Relaxed crystal structures

Ni2Sn (Fd-3m), relaxed in r2SCAN:
{"group": "Fd-3m", "origin": 2, "cell": {"a": 6.903}, "sites": [["Ni", "16c", 0, 0, 0], ["Sn", "8b", 0.375, 0.375, 0.375]]}

YNi4Au (F-43m), relaxed in r2SCAN:
{"group": "F-43m", "cell": {"a": 6.924}, "sites": [["Y", "4a", 0, 0, 0], ["Ni", "16e", 0.624, 0.624, 0.624], ["Au", "4c", 0.25, 0.25, 0.25]]}
